Relaxed structures: P42/mnm MnF2(110) on Fddd RuAl2(111)

3 cells of MnF2(110) on 3 of RuAl2(111), with [1-11] along [2-1-1]; the film is strained by +0.7% and −1.4% in the plane and +0.4% along its normal. The learned potential PET-MAD placed the film on the substrate, for up to three pairs of terminations. DFT then relaxed up to 6 Å on each side of the interface, with the rest of the substrate held and the rest of the film rigid, and the same atoms of each slab alone.

The interface (72 Al, 72 F, 36 Mn and 36 Ru atoms), relaxed in r2SCAN+rVV10:
216
Lattice="5.8172 4.8304 0 -8.0516 4.8304 0 0 0 56" pbc="T T F"
Al -1.94 2.941 6.729
Al 2.683 2.941 6.729
Al -0.745 7.772 6.729
Al -4.057 5.03 7.35
Al 0.566 5.03 7.35
Al 5.189 5.03 7.35
Ru 0.337 2.543 7.779
Ru -3.092 7.374 7.779
Ru 1.531 7.374 7.779
Ru -6.568 4.467 8.749
Ru -1.945 4.467 8.749
Ru 2.678 4.467 8.749
Al -1.963 1.862 8.999
Al -5.391 6.693 8.999
Al -0.768 6.693 8.999
Al -4.292 3.951 9.853
Al 0.331 3.951 9.853
Al -3.098 8.782 9.853
Al 0.369 1.378 10.223
Al -3.06 6.208 10.223
Al 1.563 6.208 10.223
Al -1.951 3.358 11.124
Al 2.672 3.358 11.124
Al -0.757 8.188 11.124
Ru -5.429 5.637 11.461
Ru -0.806 5.637 11.461
Ru 3.817 5.637 11.461
Ru -4.315 2.799 12.354
Ru 0.308 2.799 12.354
Ru -3.12 7.629 12.354
Al 0.254 0.249 12.645
Al -3.175 5.08 12.645
Al 1.448 5.08 12.645
Al -2.058 2.241 13.564
Al 2.565 2.241 13.564
Al -0.863 7.071 13.564
Al -5.455 4.5 13.901
Al -0.832 4.5 13.901
Al 3.791 4.501 13.901
Al 0.285 1.661 14.82
Al -3.143 6.492 14.82
Al 1.48 6.492 14.82
Ru -3.198 3.943 15.111
Ru 1.425 3.943 15.111
Ru -2.003 8.773 15.111
Ru -5.509 5.934 16.029
Ru -0.886 5.934 16.029
Ru 3.737 5.934 16.029
Al -5.563 3.384 16.32
Al -0.941 3.385 16.32
Al 3.682 3.385 16.32
Al 0.177 0.545 17.239
Al -3.252 5.376 17.239
Al 1.371 5.376 17.239
Al -3.22 2.805 17.576
Al 1.403 2.805 17.576
Al -2.026 7.636 17.576
Al -5.532 4.796 18.494
Al -0.909 4.796 18.494
Al 3.714 4.797 18.494
Ru -0.963 2.247 18.785
Ru -4.392 7.078 18.785
Ru 0.231 7.078 18.785
Ru -3.275 4.239 19.704
Ru 1.348 4.239 19.704
Ru -2.08 9.069 19.704
Al 1.294 1.689 19.995
Al -2.135 6.519 19.995
Al 2.488 6.52 19.995
Al -5.641 3.68 20.914
Al -1.018 3.68 20.914
Al 3.605 3.68 20.914
Al -0.986 1.11 21.251
Al -4.414 5.94 21.251
Al 0.209 5.94 21.251
Al -3.297 3.101 22.169
Al 1.326 3.101 22.169
Al -2.103 7.932 22.169
Ru -6.78 5.382 22.46
Ru -2.157 5.382 22.46
Ru 2.465 5.382 22.46
Ru -1.03 2.556 23.371
Ru -4.471 7.379 23.366
Ru 0.161 7.378 23.355
Al -4.506 4.843 23.707
Al 0.111 4.829 23.679
Al 4.722 4.831 23.688
Al 1.221 1.978 24.577
Al -2.246 6.815 24.601
Al 2.414 6.808 24.567
Al -6.8 4.227 24.906
Al -2.162 4.238 24.961
Al 2.461 4.214 24.962
Al -1.061 1.521 25.811
Al 0.119 6.32 25.785
Al -4.534 6.362 25.876
Ru -4.54 3.701 26.065
Ru 0.134 3.747 26.119
Ru -3.335 8.588 26.084
Ru -6.811 5.682 26.929
Ru 2.452 5.722 26.924
Ru -2.212 5.639 27.137
Al -1.234 8 27.347
Al -2.366 3.176 27.41
Al 2.196 3.191 27.569
Al -4.522 5.079 28.059
Al 0.031 5.297 28.078
Al 4.72 5.29 28.107
F 2.186 3.077 29.456
F 0.891 5.963 29.528
F -5.136 4.654 29.681
Mn -2.195 5.44 29.975
F -0.458 3.978 30.569
Mn -1.355 2.084 30.728
F -3.006 3.37 30.668
F -1.185 7.354 30.661
F -3.703 6.734 30.814
Mn -2.81 8.663 30.781
Mn 1.524 4.514 30.963
Mn -5.694 6.221 30.997
Mn 0.82 7.742 30.95
F 0.379 0.885 31.081
F 3.518 5.032 31.09
F 1.895 2.953 32.229
F -5.375 4.526 32.21
F 1.156 6.149 32.193
F -1.343 2.151 32.829
F -2.068 5.351 32.819
F -2.794 8.577 32.864
Mn -1.733 3.775 34.141
Mn -2.455 6.916 34.148
F 1.019 1.021 34.247
F -3.721 3.224 34.221
F 0.279 4.236 34.233
F 2.843 4.848 34.227
Mn 4.84 5.355 34.22
F -4.471 6.462 34.201
F -0.466 7.459 34.239
Mn 1.931 2.934 34.302
Mn -5.377 4.539 34.281
Mn 1.183 6.15 34.282
F -1.359 2.12 35.579
F -2.104 5.341 35.579
F -2.849 8.561 35.579
F 1.922 2.925 36.319
F -5.385 4.535 36.319
F 1.177 6.146 36.319
F 0.3 0.826 37.666
Mn -1.359 2.12 37.666
F -3.018 3.415 37.666
F -0.445 4.046 37.666
Mn 1.549 4.535 37.666
F 3.544 5.025 37.666
Mn -2.104 5.341 37.666
Mn -5.757 6.146 37.666
F -3.763 6.635 37.666
F -1.19 7.266 37.666
Mn 0.805 7.756 37.666
Mn -2.849 8.561 37.666
F 1.922 2.925 39.012
F -5.385 4.535 39.012
F 1.177 6.146 39.012
F -1.359 2.12 39.752
F -2.104 5.341 39.752
F -2.849 8.561 39.752
F 1.008 0.999 41.098
Mn 1.922 2.925 41.098
F -3.726 3.241 41.098
Mn -1.732 3.73 41.098
F 0.263 4.22 41.098
Mn -5.385 4.535 41.098
F 2.836 4.851 41.098
Mn 4.83 5.341 41.098
Mn 1.177 6.146 41.098
F -4.471 6.461 41.098
Mn -2.476 6.951 41.098
F -0.482 7.44 41.098
F -1.359 2.12 42.444
F -2.104 5.341 42.444
F -2.849 8.561 42.444
F 1.922 2.925 43.185
F -5.385 4.535 43.185
F 1.177 6.146 43.185
F 0.3 0.826 44.531
Mn -1.359 2.12 44.531
F -3.018 3.415 44.531
F -0.445 4.046 44.531
Mn 1.549 4.535 44.531
F 3.544 5.025 44.531
Mn -2.104 5.341 44.531
Mn -5.757 6.146 44.531
F -3.763 6.635 44.531
F -1.19 7.266 44.531
Mn 0.805 7.756 44.531
Mn -2.849 8.561 44.531
F 1.922 2.925 45.877
F -5.385 4.535 45.877
F 1.177 6.146 45.877
F -1.359 2.12 46.618
F -2.104 5.341 46.618
F -2.849 8.561 46.618
F 1.008 0.999 47.964
Mn 1.922 2.925 47.964
F -3.726 3.241 47.964
Mn -1.732 3.73 47.964
F 0.263 4.22 47.964
Mn -5.385 4.535 47.964
F 2.836 4.851 47.964
Mn 4.83 5.341 47.964
Mn 1.177 6.146 47.964
F -4.471 6.461 47.964
Mn -2.476 6.951 47.964
F -0.482 7.44 47.964
F -1.359 2.12 49.31
F -2.104 5.341 49.31
F -2.849 8.561 49.31

The strained slab of P42/mnm MnF2(110) alone (72 F and 36 Mn atoms), relaxed in r2SCAN+rVV10:
108
Lattice="5.8172 4.8304 0 -8.0516 4.8304 0 0 0 33.6" pbc="T T F"
F 1.922 2.853 6.941
F -5.382 4.464 6.941
F 1.178 6.074 6.941
Mn 1.551 4.464 8.101
Mn -5.755 6.074 8.101
Mn 0.807 7.684 8.101
F 0.233 0.728 8.154
F -2.948 3.369 8.155
F -0.512 3.948 8.155
F 3.614 4.978 8.154
F -3.693 6.588 8.154
F -1.256 7.169 8.155
Mn -1.357 2.048 8.304
Mn -2.102 5.269 8.304
Mn -2.847 8.489 8.304
F 1.925 2.854 9.57
F -5.383 4.464 9.57
F 1.18 6.074 9.57
F -1.357 2.048 10.328
F -2.101 5.268 10.328
F -2.846 8.489 10.328
Mn 1.924 2.854 11.626
Mn -5.383 4.464 11.626
Mn 1.179 6.074 11.626
F 1.001 0.937 11.666
F -3.715 3.16 11.666
Mn -1.729 3.658 11.693
F 0.256 4.157 11.666
F 2.847 4.77 11.666
Mn 4.833 5.268 11.693
F -4.46 6.38 11.667
Mn -2.474 6.878 11.693
F -0.489 7.377 11.667
F -1.357 2.048 12.997
F -2.102 5.268 12.997
F -2.847 8.488 12.997
F 1.923 2.853 13.738
F -5.383 4.463 13.738
F 1.179 6.073 13.738
F 0.301 0.753 15.084
Mn -1.357 2.048 15.084
F -3.017 3.342 15.084
F -0.443 3.974 15.084
Mn 1.551 4.463 15.084
F 3.546 4.952 15.084
Mn -2.102 5.268 15.084
Mn -5.756 6.073 15.084
F -3.761 6.562 15.084
F -1.188 7.194 15.084
Mn 0.806 7.683 15.084
Mn -2.847 8.488 15.084
F 1.923 2.853 16.43
F -5.383 4.463 16.43
F 1.179 6.073 16.43
F -1.357 2.048 17.17
F -2.102 5.268 17.17
F -2.847 8.488 17.17
F 1.009 0.927 18.516
Mn 1.923 2.853 18.516
F -3.724 3.169 18.516
Mn -1.73 3.658 18.516
F 0.265 4.147 18.516
Mn -5.383 4.463 18.516
F 2.838 4.779 18.516
Mn 4.832 5.268 18.516
Mn 1.179 6.073 18.516
F -4.469 6.389 18.516
Mn -2.475 6.878 18.516
F -0.48 7.368 18.516
F -1.357 2.048 19.863
F -2.102 5.268 19.863
F -2.847 8.488 19.863
F 1.923 2.853 20.603
F -5.383 4.463 20.603
F 1.179 6.073 20.603
F 0.301 0.753 21.949
Mn -1.357 2.048 21.949
F -3.017 3.342 21.949
F -0.443 3.974 21.949
Mn 1.551 4.463 21.949
F 3.546 4.952 21.949
Mn -2.102 5.268 21.949
Mn -5.756 6.073 21.949
F -3.761 6.562 21.949
F -1.188 7.194 21.949
Mn 0.806 7.683 21.949
Mn -2.847 8.488 21.949
F 1.923 2.853 23.295
F -5.383 4.463 23.295
F 1.179 6.073 23.295
F -1.357 2.048 24.036
F -2.102 5.268 24.036
F -2.847 8.488 24.036
F 1.009 0.927 25.382
Mn 1.923 2.853 25.382
F -3.724 3.169 25.382
Mn -1.73 3.658 25.382
F 0.265 4.147 25.382
Mn -5.383 4.463 25.382
F 2.838 4.779 25.382
Mn 4.832 5.268 25.382
Mn 1.179 6.073 25.382
F -4.469 6.389 25.382
Mn -2.475 6.878 25.382
F -0.48 7.368 25.382
F -1.357 2.048 26.728
F -2.102 5.268 26.728
F -2.847 8.488 26.728
